Relaxed structures: amorphous SiO2/HfO2 with an oxide layer of 50% B and 50% Na

Each slab has the added oxide between SiO2 below and HfO2 above. Learned potentials melted, quenched and relaxed it. DFT then relaxed only its middle, for up to 12 steps.

A slab (B4Hf24Na4O104Si24), relaxed in r2SCAN:
160
Lattice="10.5 0 0 0 10.5 0 0 0 28" pbc="T T F"
O 8.038 7.598 5.021
O 9.515 9.741 5.044
O 1.297 8.131 5.107
O 1.614 5.299 5.224
O 1.598 0.231 5.271
O 8.597 4.931 5.407
O 2.584 2.646 5.521
O 6.602 9.758 5.5
Si 0.568 9.525 5.604
Si 8.099 9.102 5.651
Si 1.216 6.733 5.948
O 4.185 0.449 5.982
O 0.085 3.268 6.019
Si 1.607 3.85 6.029
Si 8.619 6.443 5.985
Si 2.69 1.112 6.104
O 10.165 6.702 6.387
Si 9.147 3.828 6.483
O 7.977 2.748 6.648
Si 5.559 10.349 6.64
O 0.426 9.484 7.231
O 2.138 6.81 7.283
O 8.351 9.051 7.263
O 6.371 1.012 7.387
O 7.773 6.522 7.358
O 2.039 4.202 7.547
O 2.243 1.185 7.673
O 9.152 0.88 7.848
Si 7.746 1.691 7.844
O 5.19 9.317 7.872
O 9.245 4.48 7.991
Si 9.56 9.828 8.018
Si 2.451 5.575 8.295
Si 8.066 5.465 8.538
O 4.051 5.562 8.541
O 6.657 4.666 8.618
Si 2.659 1.244 9.223
O 4.177 0.727 9.373
O 7.471 1.979 9.422
Si 4.895 9.765 9.382
Si 5.334 5.11 9.479
O 1.557 5.759 9.64
O 9.715 9.459 9.561
O 8.505 6.157 9.913
O 2.552 2.695 9.981
O 1.696 0.26 10.073
O 3.906 8.697 10.08
O 6.353 10.011 10.054
O 5.666 6.399 10.404
O 5.151 3.865 10.493
Si 7.028 0.9 10.568
Si 9.371 9.692 11.123
Si 1.363 5.915 11.241
O 8.375 0.442 11.351
Si 8.749 6.718 11.404
O 5.964 1.582 11.529
Si 2.434 2.966 11.586
Si 3.503 8.336 11.623
O 8.74 8.306 11.582
Si 1.596 0.151 11.695
O 10.302 6.192 11.729
O 2.399 7.104 11.689
Si 5.377 3.047 11.892
O 1.695 4.407 11.866
Si 5.753 6.581 12.031
O 0.18 9.971 12.026
O 1.569 1.715 12.227
O 2.794 9.688 12.236
O 7.408 6.388 12.335
O 4.956 8.019 12.309
O 3.821 2.886 12.398
O 4.852 5.572 12.844
O 6.228 3.491 13.161
Na 0.384 3.636 13.744
Hf 4.915 4.432 14.552
Na 7.563 2.453 14.727
O 8.699 8.936 14.712
O 8.99 4.117 14.898
Na 8.217 6.595 14.92
O 2.955 4.394 14.975
B 9.864 9.212 15.088
O 0.519 9.507 15.522
O 5.69 5.849 15.628
O 1.237 2.9 15.725
O 5.428 2.878 15.72
O 0.044 5.71 15.743
B 2.129 3.898 15.904
B 9.733 4.592 15.877
Na 6.89 9.499 16.215
O 7.508 1.126 17.096
O 9.787 4.052 17.208
O 2.107 4.441 17.24
O 7.566 7.468 17.158
O 10.032 0.765 17.384
O 2.087 7.777 17.432
O 2.063 0.761 17.485
Hf 5.997 2.33 17.522
Hf 6.057 6.262 17.544
O 10.069 7.878 17.459
O 6.902 4.289 17.587
Hf 0.676 6.24 17.61
Hf 0.628 2.371 17.663
Hf 0.676 9.575 17.697
O 5.128 0.317 17.889
O 5.147 8.261 17.884
B 5.475 9.539 18.637
O 4.293 2.683 18.655
O 4.344 5.9 18.657
Hf 8.493 0.827 18.849
Hf 8.423 4.243 18.916
Hf 8.552 7.746 18.878
Hf 3.372 0.768 18.962
Hf 3.153 4.313 19.005
O 9.643 5.955 18.985
Hf 3.37 7.799 18.954
O 9.615 2.542 19.14
O 9.541 9.57 19.135
O 6.856 9.549 19.2
O 7.072 2.459 19.39
O 1.833 2.611 19.353
O 1.869 5.997 19.383
O 7.117 6.11 19.397
O 1.893 9.509 19.371
O 4.391 9.531 19.622
O 2.966 0.786 21.031
O 8.217 0.786 21.035
O 2.964 4.286 21.033
O 8.216 4.286 21.037
O 2.967 7.786 21.03
O 8.218 7.785 21.036
O 0.438 0.786 21.224
O 5.689 0.786 21.228
O 0.436 4.287 21.228
O 5.686 4.284 21.227
O 0.438 7.787 21.227
O 5.691 7.785 21.227
Hf 1.552 2.537 21.515
Hf 6.804 2.536 21.52
Hf 1.552 6.037 21.514
Hf 6.803 6.034 21.518
Hf 1.554 9.536 21.512
Hf 6.804 9.535 21.517
Hf 4.216 0.784 22.617
Hf 9.469 0.784 22.618
Hf 4.215 4.283 22.618
Hf 9.466 4.285 22.621
Hf 4.217 7.784 22.614
Hf 9.467 7.786 22.62
O 0.115 2.534 23.041
O 2.921 2.538 22.989
O 5.363 2.535 23.044
O 8.173 2.538 22.995
O 0.114 6.036 23.042
O 2.92 6.04 22.988
O 5.361 6.034 23.04
O 8.171 6.037 22.994
O 0.115 9.536 23.04
O 2.922 9.539 22.987
O 5.363 9.534 23.04
O 8.172 9.538 22.993

A slab (B4Hf24Na4O104Si24), relaxed in r2SCAN:
160
Lattice="10.5 0 0 0 10.5 0 0 0 29" pbc="T T F"
O 6.117 7.909 5.521
O 3.55 8.438 5.46
O 8.722 7.001 5.692
O 0.806 8.001 5.654
O 2.307 5.9 5.901
O 5.354 0.035 6.119
Si 2.321 7.546 6.082
Si 4.986 8.916 6.146
O 6.654 5.325 6.162
Si 7.18 6.887 6.252
O 6.625 2.439 6.523
Si 10.06 7.42 6.558
Si 6.469 0.862 7.043
O 7.717 10.283 6.987
O 0.992 3.598 7.095
Si 6.401 3.985 7.104
Si 1.484 5.181 7.149
O 0.138 6.085 7.319
O 9.618 8.591 7.61
O 4.889 4.062 7.674
O 7.299 7.582 7.737
O 2.421 7.739 7.696
O 4.834 8.659 7.752
Si 8.091 9.01 7.975
O 7.447 4.266 8.304
Si 1.266 2.675 8.429
O 2.571 5.163 8.375
O 0.709 1.144 8.542
Si 3.432 8.661 8.547
O 2.777 10.134 8.539
O 2.889 2.609 8.62
O 6.251 1.048 8.668
Si 3.678 4.028 8.741
Si 1.5 0.058 9.447
O 7.879 9.537 9.472
O 0.623 3.437 9.711
Si 7.483 4.935 9.791
Si 6.793 0.16 9.909
O 8.853 5.819 9.885
O 0.605 9.279 9.926
O 3.529 8.132 10.029
O 6.139 5.85 10.111
O 4.165 4.258 10.272
O 5.551 9.867 10.568
O 1.934 0.68 10.875
O 7.586 3.863 11.014
O 7.481 1.035 11.06
Si 4.977 5.357 11.174
Si 0.579 3.395 11.325
Si 9.395 5.968 11.415
Si 0.402 8.756 11.454
O 9.831 7.545 11.588
Si 3.306 7.881 11.588
O 4.224 1.232 11.79
O 10.089 2.172 11.78
O 0.078 4.883 11.761
O 3.889 6.41 11.79
O 2.045 3.012 11.973
O 1.767 8.085 12.009
Si 4.926 10.283 12
Si 2.656 1.503 12.08
O 8.157 5.81 12.428
O 10.332 9.981 12.368
O 5.699 4.919 12.543
O 4.09 8.994 12.492
Si 7.143 1.248 12.638
Si 7.218 4.268 12.645
Si 10.003 0.996 12.901
O 6.631 2.686 12.963
O 6.124 0.032 13.063
Na 8.157 8.175 13.15
O 2.484 0.804 13.527
O 8.49 0.914 13.47
O 0.324 1.517 14.18
O 7.887 4.258 14.216
B 1.523 0.807 14.594
O 7.045 7.089 14.864
O 7.818 9.202 15.325
O 1.256 10.096 15.268
Na 8.717 2.372 15.435
B 6.838 8.264 15.536
Hf 7.621 5.418 15.735
O 1.712 3.963 15.783
Na 3.427 9.549 15.771
O 2.116 1.589 15.854
B 8.028 10.386 16.038
Na 3.754 5.096 16.204
O 6.97 0.739 16.279
B 2.25 2.859 16.342
O 9.295 0.25 16.375
O 5.791 8.378 16.398
O 6.04 4.493 16.494
O 9.457 5.265 16.501
Hf 0.679 0.486 17.051
Hf 0.545 4.581 17.387
O 2.874 2.97 17.563
O 0.138 2.532 17.665
O 1.957 5.932 17.792
O 2.14 9.845 17.835
O 7.822 2.696 18.047
O 7.257 6.258 18.006
O 7.668 9.534 18.133
Hf 6.608 0.883 18.251
Hf 6.256 4.175 18.447
Hf 6.173 8.104 18.372
O 5.312 2.352 18.834
O 5.157 10.019 18.76
O 4.331 7.616 18.856
O 10.178 0.508 19.06
O 4.509 4.791 19.121
O 9.926 4.511 19.197
O 9.868 7.745 19.208
Hf 9.299 2.463 19.323
Hf 2.985 6.18 19.445
Hf 3.245 9.565 19.405
Hf 3.42 2.82 19.476
Hf 8.723 6.158 19.523
Hf 9.016 9.471 19.597
O 7.754 0.925 19.966
O 2.627 0.993 19.962
O 2.166 4.328 20.042
O 7.434 4.524 20.044
O 7.401 7.88 20.06
O 2.162 7.959 20.073
O 8.74 6.17 21.65
O 3.494 9.666 21.646
O 8.746 9.668 21.65
O 3.49 2.676 21.652
O 8.74 2.673 21.65
O 3.491 6.165 21.65
O 0.961 2.669 21.841
O 6.211 2.67 21.844
O 0.962 6.168 21.841
O 6.212 6.168 21.847
O 0.966 9.669 21.849
O 6.217 9.667 21.839
Hf 2.078 0.92 22.131
Hf 7.329 0.92 22.127
Hf 2.081 4.419 22.133
Hf 7.33 4.419 22.133
Hf 2.081 7.917 22.128
Hf 7.332 7.918 22.132
Hf 4.743 2.669 23.237
Hf 9.992 2.669 23.235
Hf 4.743 6.167 23.238
Hf 9.994 6.168 23.236
Hf 4.746 9.666 23.23
Hf 9.993 9.668 23.237
O 3.446 0.921 23.602
O 8.694 0.922 23.603
O 3.447 4.426 23.611
O 8.698 4.426 23.608
O 3.45 7.919 23.601
O 8.7 7.92 23.607
O 0.637 0.92 23.66
O 5.888 0.916 23.651
O 0.641 4.416 23.658
O 5.891 4.415 23.662
O 0.642 7.916 23.658
O 5.892 7.92 23.659

A slab (B4Hf24Na4O104Si24), relaxed in r2SCAN:
160
Lattice="10.5 0 0 0 10.5 0 0 0 28" pbc="T T F"
O 10.174 3.996 5.106
O 0.719 6.55 5.174
O 10.313 9.225 5.267
O 7.575 3.194 5.408
O 9.475 1.37 5.497
O 2.319 4.42 5.485
O 6.128 1.006 5.584
Si 0.816 5 5.738
Si 9.132 2.937 5.815
O 4.923 3.544 5.759
Si 0.765 8.012 5.878
O 2.261 8.677 5.938
O 4.152 6.164 6.027
Si 6.217 2.586 6.085
Si 10.264 0.127 6.151
O 5.412 8.695 6.161
O 3.888 0.28 6.337
Si 3.755 4.588 6.257
O 1.303 0.606 6.367
Si 5.433 10.312 6.478
Si 2.505 10.096 6.74
Si 4.936 7.294 6.903
O 0.504 5.069 7.336
O 9.269 3.171 7.419
O 6.242 6.45 7.35
O 0.287 7.834 7.422
O 9.679 10.195 7.614
O 6.409 2.52 7.71
O 3.454 4.271 7.821
O 8.171 8.088 7.772
O 6.099 10.469 7.961
Si 9.75 4.507 8.204
O 4.032 7.667 8.207
Si 9.619 8.668 8.172
O 8.523 5.543 8.33
Si 7.463 6.754 8.343
O 2.544 9.824 8.332
Si 6.594 1.3 8.772
Si 3.309 8.72 9.186
O 8.1 1.15 9.331
Si 2.969 3.99 9.319
O 1.894 2.778 9.509
O 10.149 4.155 9.723
O 2.127 7.846 9.83
O 9.815 8.44 9.76
O 2.111 5.248 9.91
O 6.821 6.825 9.868
O 5.67 1.508 10.075
O 4.259 3.805 10.267
O 4.316 9.345 10.287
Si 0.621 3.111 10.5
O 4.212 6.552 10.553
Si 2.607 6.559 10.654
Si 8.752 1.165 10.823
O 10.21 1.814 10.776
Si 5.739 6.632 11.066
Si 10.001 8.998 11.268
O 8.934 10.186 11.405
O 1.049 9.46 11.54
Si 6.045 1.514 11.657
O 7.641 1.846 11.807
Si 4.638 4.06 11.828
O 1.147 3.616 11.928
O 5.811 5.225 11.902
Si 4.79 9.258 11.855
O 5.761 7.947 12.033
O 2.082 6.92 12.149
O 5.647 0.062 12.234
O 5.277 2.703 12.408
O 9.715 7.971 12.496
Si 1.927 8.518 12.546
O 3.3 4.399 12.671
O 3.403 9.153 12.708
B 2.012 3.877 12.971
B 10.184 8.343 13.806
O 1.104 8.489 13.94
O 1.672 3.734 14.254
Na 8.158 3.288 14.561
O 10.277 2.231 14.819
Na 1.839 6.104 14.844
O 9.392 8.554 14.838
Na 2.294 0.484 14.861
O 4.618 1.125 14.863
B 0.348 3.524 14.93
O 10.068 4.72 14.865
Na 7.208 7.869 14.884
O 5.207 9.205 14.998
B 5.346 0.05 15.268
O 6.183 0.372 16.35
O 5.855 6.798 16.55
O 0.744 10.406 16.521
O 0.75 3.502 16.561
O 5.935 3.536 16.574
O 3.327 6.829 16.582
O 0.609 6.939 16.587
O 3.438 3.512 16.69
O 8.578 6.899 16.683
O 8.74 10.471 16.72
Hf 9.999 1.661 16.849
O 8.669 3.401 16.75
O 3.523 10.359 16.823
Hf 4.698 1.838 16.93
Hf 9.905 5.21 16.928
Hf 4.572 8.493 16.885
Hf 9.921 8.706 16.924
Hf 4.724 5.152 17.122
Hf 7.325 0.019 18.145
O 6.136 8.771 18.125
Hf 2.028 3.442 18.175
Hf 7.3 3.429 18.202
Hf 1.953 6.931 18.191
Hf 7.267 6.937 18.177
Hf 2.03 10.424 18.179
O 0.894 1.692 18.34
O 6.11 1.71 18.422
O 0.859 5.18 18.416
O 0.871 8.694 18.404
O 6.11 5.188 18.526
O 3.401 1.729 18.602
O 8.662 1.688 18.627
O 8.629 5.198 18.624
O 3.4 8.555 18.618
O 8.633 8.674 18.603
O 3.401 5.212 18.654
O 2.248 3.444 20.3
O 7.499 3.446 20.305
O 2.24 6.93 20.303
O 7.49 6.93 20.305
O 2.247 10.434 20.302
O 7.499 10.434 20.303
O 4.773 3.439 20.497
O 10.023 3.436 20.495
O 4.766 6.938 20.504
O 10.016 6.932 20.499
O 4.769 10.435 20.498
O 10.023 10.43 20.491
Hf 3.658 1.688 20.786
Hf 8.909 1.683 20.785
Hf 3.652 5.186 20.79
Hf 8.899 5.183 20.79
Hf 3.652 8.685 20.79
Hf 8.904 8.681 20.787
Hf 0.99 3.435 21.883
Hf 6.241 3.438 21.887
Hf 0.985 6.93 21.887
Hf 6.236 6.936 21.89
Hf 0.989 10.431 21.883
Hf 6.239 10.435 21.884
O 2.28 1.687 22.251
O 5.092 1.687 22.313
O 7.532 1.687 22.252
O 10.342 1.681 22.31
O 2.276 5.184 22.261
O 5.085 5.186 22.319
O 7.526 5.186 22.266
O 10.335 5.182 22.316
O 2.277 8.683 22.258
O 5.088 8.69 22.32
O 7.529 8.683 22.256
O 10.338 8.684 22.315

A slab (B4Hf24Na4O104Si24), relaxed in r2SCAN:
160
Lattice="10.5 0 0 0 10.5 0 0 0 29" pbc="T T F"
O 3.506 0.895 5.475
O 6.03 0.002 5.603
O 0.724 1.404 5.626
O 8.492 1.073 5.703
O 3.828 8.836 5.914
Si 4.524 10.298 6.138
Si 2.151 1.126 6.358
Si 7.138 0.727 6.548
Si 9.848 1.529 6.483
O 7.426 4.479 6.532
O 1.508 7.546 6.476
O 4.62 3.964 6.588
O 1.972 4.996 6.684
O 9.909 5.659 6.766
O 9.697 3.078 6.889
Si 2.565 8.672 6.959
O 6.497 2.115 7.119
Si 0.924 6.165 7.15
O 1.912 10.171 7.08
Si 6.124 3.7 7.19
Si 8.919 4.444 7.237
O 2.488 2.455 7.254
Si 3.104 3.962 7.255
O 7.571 10.186 7.732
O 4.598 0.019 7.776
O 9.974 0.565 7.796
O 3.237 8.404 8.433
Si 8.942 10.105 8.614
O 6.092 4.233 8.734
O 3.309 4.565 8.72
O 0.801 6.593 8.719
O 9.435 8.549 8.848
O 8.658 4.427 8.856
Si 4.135 9.627 9.061
Si 10.409 7.529 9.679
Si 7.354 4.117 9.792
O 5.493 9.258 9.825
O 3.071 0.03 9.943
O 8.698 0.174 10.104
Si 3.314 4.685 10.319
O 0.892 8.45 10.553
O 7.333 2.736 10.652
O 1.791 4.438 10.745
O 9.613 6.605 10.715
O 1.198 1.885 10.947
O 4.309 3.578 10.992
O 7.54 5.162 10.999
O 3.72 6.121 10.969
Si 2.301 0.678 11.221
Si 5.832 8.778 11.32
O 6.099 7.174 11.446
O 9.909 3.999 11.5
Si 0.905 3.379 11.568
Si 9.021 5.414 11.642
Si 8.469 10.367 11.668
O 7.037 9.62 11.924
Si 4.59 6.937 12.046
O 3.478 1.283 12.126
O 4.351 8.613 12.088
Si 0.666 8.835 12.118
O 1.621 10.142 12.243
Si 7.348 2.468 12.287
Si 4.37 2.596 12.275
O 9.602 9.394 12.27
O 8.387 1.24 12.496
O 5.818 2.003 12.592
O 1.415 3.467 13.113
O 8.969 5.855 13.169
O 1.001 7.749 13.182
O 7.631 3.572 13.404
O 3.78 3.317 13.597
O 4.441 6.473 13.578
B 2.474 3.552 14.033
Na 0.696 5.697 13.96
Na 8.885 8.054 13.988
Na 2.96 8.62 14.023
O 7.013 6.853 14.505
Hf 7.798 4.991 14.776
Si 5.456 6.591 14.907
Na 4.333 1.497 15.228
O 2.247 3.89 15.299
O 5.631 5.006 15.344
O 9.668 4.913 15.468
O 6.194 0.12 15.561
O 4.949 7.832 15.785
O 9.791 9.123 15.829
O 1.786 9.226 15.808
B 0.521 9.472 16.219
B 6.96 0.941 16.317
O 6.907 2.261 16.607
B 10.142 5.519 16.56
O 0.989 2.146 17.046
O 4.121 2.667 17.148
O 7.491 5.035 17.064
O 4.054 0.059 17.185
O 0.766 5.095 17.234
O 9.625 6.662 17.152
Hf 5.739 9.273 17.196
O 7.724 0.151 17.257
O 3.945 5.177 17.343
Hf 2.268 3.633 17.361
Hf 5.698 4.056 17.385
O 0.522 9.951 17.596
Hf 2.609 9.242 17.732
O 7.247 8.026 17.76
Hf 9.045 9.038 17.841
O 4.381 8.227 18.31
O 2.01 7.482 18.451
Hf 7.81 6.226 18.694
Hf 0.546 1.345 18.769
Hf 4.174 1.407 18.825
Hf 7.631 1.504 18.916
O 9.339 2.396 18.868
Hf 0.424 6.306 18.909
Hf 3.823 6.379 18.869
O 5.891 2.667 19.02
O 2.382 2.439 19.093
O 5.834 5.446 19.117
O 5.841 10.483 19.136
O 2.228 5.112 19.336
O 9.402 7.716 19.28
O 2.396 10.408 19.307
O 9.189 10.413 19.315
O 9.313 5.086 19.366
O 0.566 1.066 20.961
O 4.061 1.064 20.965
O 7.565 1.065 20.966
O 0.568 6.315 20.957
O 4.053 6.316 20.957
O 7.557 6.315 20.953
O 7.562 9.039 21.149
O 0.567 3.789 21.159
O 4.064 3.788 21.157
O 7.569 3.79 21.154
O 0.561 9.04 21.152
O 4.06 9.04 21.158
Hf 2.315 4.906 21.445
Hf 5.814 4.905 21.439
Hf 9.318 4.904 21.442
Hf 2.31 10.157 21.445
Hf 5.812 10.157 21.449
Hf 9.313 10.157 21.445
Hf 0.567 2.318 22.549
Hf 4.066 2.319 22.548
Hf 7.567 2.322 22.548
Hf 0.56 7.571 22.542
Hf 4.058 7.567 22.542
Hf 7.559 7.569 22.538
O 2.313 1.026 22.92
O 5.815 1.027 22.922
O 9.32 1.026 22.918
O 2.311 6.277 22.919
O 5.808 6.276 22.908
O 9.311 6.278 22.909
O 2.317 3.468 22.975
O 5.818 3.469 22.968
O 9.316 3.469 22.975
O 2.307 8.719 22.972
O 5.812 8.716 22.97
O 9.308 8.719 22.969

A slab (B4Hf24Na4O104Si24), relaxed in r2SCAN:
160
Lattice="10.5 0 0 0 10.5 0 0 0 28" pbc="T T F"
O 4.682 3.587 5.127
O 3.889 1.062 5.211
O 7.399 4.626 5.239
O 5.248 6.187 5.204
O 4.439 8.883 5.301
O 0.279 1.008 5.644
O 2.062 2.992 5.564
Si 5.783 4.693 5.622
Si 3.622 2.554 5.85
O 9.86 3.636 5.815
O 8.658 9.953 5.9
O 9.553 6.292 5.973
Si 5.192 7.603 5.999
Si 4.602 10.347 6.008
Si 0.587 2.57 6.136
Si 8.778 4.847 6.139
O 6.201 0.14 6.176
O 6.732 8.081 6.276
O 0.325 8.695 6.41
Si 10.162 10.208 6.441
Si 7.301 9.563 6.678
Si 10.303 7.266 7.064
O 5.727 4.439 7.215
O 4.367 7.405 7.369
O 3.867 2.398 7.47
O 4.069 10.345 7.553
O 8.222 4.952 7.686
O 1.017 6.368 7.68
O 0.714 2.523 7.751
O 10.142 0.188 7.995
O 9.318 7.638 8.309
O 7.586 9.566 8.281
Si 6.739 4.906 8.372
Si 4.22 1.172 8.495
Si 10.347 1.604 8.762
Si 4.479 6.776 8.843
O 8.91 2.251 9.046
O 3.205 5.728 9.004
O 5.971 6.173 9.023
Si 1.647 6.269 9.189
Si 8.521 8.685 9.247
O 2.806 1.062 9.259
Na 2.434 3.418 9.271
O 6.932 3.802 9.523
O 5.315 1.526 9.654
O 1.633 7.715 9.88
O 4.223 7.989 9.886
O 0.667 1.468 10.116
Si 8.203 3.102 10.237
O 0.991 5.171 10.191
O 9.405 9.581 10.309
O 7.622 8.048 10.472
O 9.157 4.295 10.744
Si 2.096 0.894 10.798
Si 2.881 8.295 10.772
O 2.59 9.83 11.084
Si 4.951 2.054 11.209
O 3.368 1.839 11.441
O 5.234 3.626 11.441
O 7.871 2.165 11.494
Si 0.035 4.686 11.463
Si 8.449 9.012 11.544
O 0.738 3.39 12.1
O 2.996 7.483 12.142
O 1.318 1.045 12.343
O 7.656 10.158 12.291
O 5.697 1.228 12.408
O 4.852 6.008 12.482
O 10.196 5.772 12.591
O 9.274 8.197 12.605
Si 7.355 1.197 12.727
Si 4.946 4.424 12.847
B 1.094 2.281 12.874
B 3.776 6.729 13.006
Na 3.519 0.244 13.219
O 3.499 3.985 13.366
Si 9.636 6.969 13.588
O 6.12 4.029 13.937
O 7.933 1.54 14.161
O 1.226 2.391 14.212
O 3.469 6.67 14.308
Na 0.326 10.2 14.305
O 8.424 6.507 14.525
O 0.288 7.626 14.49
O 2.391 9.248 14.462
Na 9.59 4.032 14.659
O 1.229 5.102 14.943
B 5.97 3.19 15.029
Hf 2.511 3.678 15.035
O 4.777 2.478 15.158
Hf 1.8 6.922 15.524
B 3.065 9.339 15.563
O 6.874 3.112 16.096
O 3.469 8.187 16.282
O 3.262 10.468 16.347
O 9.7 10.482 16.329
O 9.905 2.822 16.541
O 3.258 5.427 16.545
O 6.402 8.048 16.467
O 6.427 5.508 16.609
Hf 8.116 6.643 16.571
O 6.407 0.446 16.707
Hf 8.372 1.514 16.657
O 9.827 5.652 16.663
O 2.749 2.706 16.849
Hf 4.606 1.424 16.938
Hf 4.874 6.774 16.979
O 1.218 8.189 17.359
O 8.508 8.183 17.824
Hf 10.12 9.463 17.949
Hf 9.88 4.197 17.986
Hf 6.603 9.368 18.007
Hf 6.608 4.039 18.076
Hf 3.132 4.176 18.144
O 4.912 2.897 18.217
Hf 2.959 9.26 18.154
O 8.152 2.809 18.295
O 8.294 0.144 18.498
O 1.27 4.866 18.542
O 8.165 5.407 18.532
O 4.76 8.105 18.452
O 4.627 0.118 18.559
O 4.796 5.411 18.591
O 1.345 10.476 18.603
O 3.014 4.151 20.215
O 6.513 4.15 20.215
O 10.008 4.152 20.218
O 3.024 9.401 20.212
O 6.525 9.4 20.216
O 10.019 9.402 20.212
O 3.017 1.43 20.405
O 6.518 1.429 20.412
O 10.017 1.433 20.409
O 3.018 6.679 20.409
O 6.52 6.68 20.411
O 10.019 6.68 20.41
Hf 1.267 0.317 20.691
Hf 4.767 0.316 20.695
Hf 8.268 0.316 20.698
Hf 1.267 5.566 20.698
Hf 4.768 5.566 20.696
Hf 8.267 5.565 20.699
Hf 3.014 2.901 21.798
Hf 6.514 2.904 21.801
Hf 10.014 2.902 21.802
Hf 3.021 8.154 21.797
Hf 6.522 8.153 21.802
Hf 10.021 8.153 21.799
O 1.266 1.755 22.222
O 4.762 1.758 22.221
O 8.266 1.755 22.226
O 1.26 4.198 22.172
O 4.763 4.201 22.173
O 8.258 4.198 22.176
O 1.271 7.007 22.225
O 4.77 7.01 22.221
O 8.272 7.006 22.227
O 1.27 9.449 22.164
O 8.273 9.449 22.174
O 4.772 9.452 22.173

A slab (B4Hf24Na4O104Si24), relaxed in r2SCAN:
160
Lattice="10.5 0 0 0 10.5 0 0 0 28" pbc="T T F"
O 6.951 3.549 5.024
O 6.337 0.711 5.094
O 4.456 2.57 5.395
O 8.089 6.135 5.35
O 9.718 8.455 5.407
Si 6.037 2.273 5.536
O 7.079 8.586 5.576
O 1.895 8.942 5.558
O 0.237 0.528 5.701
Si 8.378 7.651 5.942
O 2.039 2.406 6.031
Si 7.242 4.876 5.997
Si 0.393 9.435 6
Si 6.135 9.835 6.015
O 3.613 6.975 6.086
O 4.548 9.423 6.066
O 5.799 5.492 6.39
Si 3.227 8.515 6.413
O 9.952 2.892 6.522
Si 0.662 1.818 6.607
Si 3.451 2.865 6.65
O 3.433 4.455 6.933
Si 4.321 5.8 6.956
O 6.229 2.314 7.133
O 8.01 4.345 7.341
O 8.595 7.397 7.529
O 6.647 10.227 7.513
O 0.296 9.447 7.613
Si 8.977 3.139 7.805
O 2.76 8.645 7.987
Si 6.831 1.205 8.134
O 3.767 2.085 8.068
O 0.946 1.65 8.218
O 8.358 1.677 8.236
O 4.397 6.359 8.453
Si 1.286 8.733 8.675
O 0.512 7.299 8.851
Si 9.355 7.267 9.004
O 9.86 3.397 9.159
O 5.931 1.306 9.487
Si 4.42 1.911 9.505
Si 0.724 2.597 9.532
O 1.941 3.641 9.634
O 9.002 5.883 9.757
O 1.302 9.692 9.943
Si 4.165 6.788 9.984
O 8.974 8.468 10.087
O 4.467 3.34 10.247
O 3.465 0.903 10.334
O 3.343 8.109 10.507
O 5.638 6.922 10.614
Si 3.076 4.079 10.681
O 3.247 5.654 10.656
Si 2.017 0.318 10.82
O 0.927 1.564 10.838
Si 9.329 5.437 11.33
O 10.466 4.404 11.67
Si 8.937 8.232 11.726
O 7.895 5.093 12.018
O 9.826 6.902 12.008
Si 5.922 7.484 12.116
Si 3.379 8.623 12.085
O 2.748 3.685 12.196
O 7.42 7.978 12.182
O 2.512 10.021 12.162
O 5.002 8.86 12.323
Na 5.041 0.916 12.633
O 9.404 9.445 12.683
Na 10.231 2.523 12.845
Na 1.29 5.911 12.936
O 2.953 7.513 13.14
O 5.29 3.47 13.169
O 5.502 6.324 13.166
Si 3.721 3.523 13.508
Hf 6.886 4.665 13.623
O 8.899 0.91 13.802
B 8.727 10.025 13.765
O 3.173 2.071 13.987
B 7.787 1.714 14.091
O 8.009 3.052 14.056
O 6.579 1.128 14.271
O 3.391 4.732 14.49
O 7.924 9.403 14.659
O 4.268 10.351 14.686
Hf 3.949 6.655 14.778
Si 3.083 0.868 15.07
O 1.655 0.176 15.242
O 7.228 5.716 15.272
O 5.483 7.931 15.354
Hf 6.076 9.983 15.416
O 2.178 6.834 15.558
O 3.236 1.549 16.568
O 4.779 5.804 16.723
Hf 6.582 6.81 16.762
Na 1.419 3.653 16.897
O 5.943 0.894 17.022
O 0.216 1.731 17.098
O 0.196 5.622 17.064
O 0.167 8.986 17.101
Hf 1.377 7.306 17.234
O 2.821 8.922 17.202
Hf 1.482 0.139 17.276
O 6.065 9.104 17.421
O 8.294 7.376 17.816
O 7.385 5.084 18.026
B 6.483 10.454 18.004
O 7.749 2.769 18.062
Hf 4.233 1.803 18.335
B 6.953 3.811 18.306
O 7.919 10.477 18.308
O 3.22 3.581 18.372
Hf 9.416 5.548 18.503
Hf 9.437 1.873 18.556
Hf 4.095 5.359 18.567
O 2.784 6.831 18.619
Hf 4.209 8.833 18.592
Hf 9.294 8.939 18.58
O 2.98 0.321 18.783
O 5.699 3.645 18.92
O 10.264 3.686 19.034
O 5.381 7.114 19.016
O 0.07 0.112 19.079
O 5.53 0.098 19.127
O 0.028 7.216 19.101
O 4.208 1.893 20.707
O 9.46 1.892 20.7
O 4.209 5.392 20.707
O 9.46 5.393 20.701
O 4.21 8.892 20.707
O 9.46 8.892 20.702
O 1.487 1.888 20.902
O 6.735 1.888 20.902
O 1.487 5.388 20.9
O 6.736 5.389 20.902
O 1.488 8.888 20.899
O 6.738 8.887 20.903
Hf 0.375 0.138 21.186
Hf 5.624 0.137 21.191
Hf 0.375 3.638 21.185
Hf 5.623 3.638 21.191
Hf 0.374 7.138 21.185
Hf 5.624 7.138 21.191
Hf 2.96 1.886 22.292
Hf 8.212 1.887 22.286
Hf 2.959 5.387 22.291
Hf 8.211 5.387 22.287
Hf 2.959 8.886 22.29
Hf 8.212 8.886 22.289
O 1.815 0.137 22.713
O 4.255 0.14 22.663
O 7.067 0.137 22.714
O 9.507 0.141 22.659
O 1.814 3.639 22.713
O 4.256 3.639 22.665
O 7.067 3.638 22.713
O 9.507 3.639 22.657
O 1.814 7.137 22.712
O 4.255 7.141 22.665
O 7.066 7.137 22.715
O 9.508 7.14 22.659
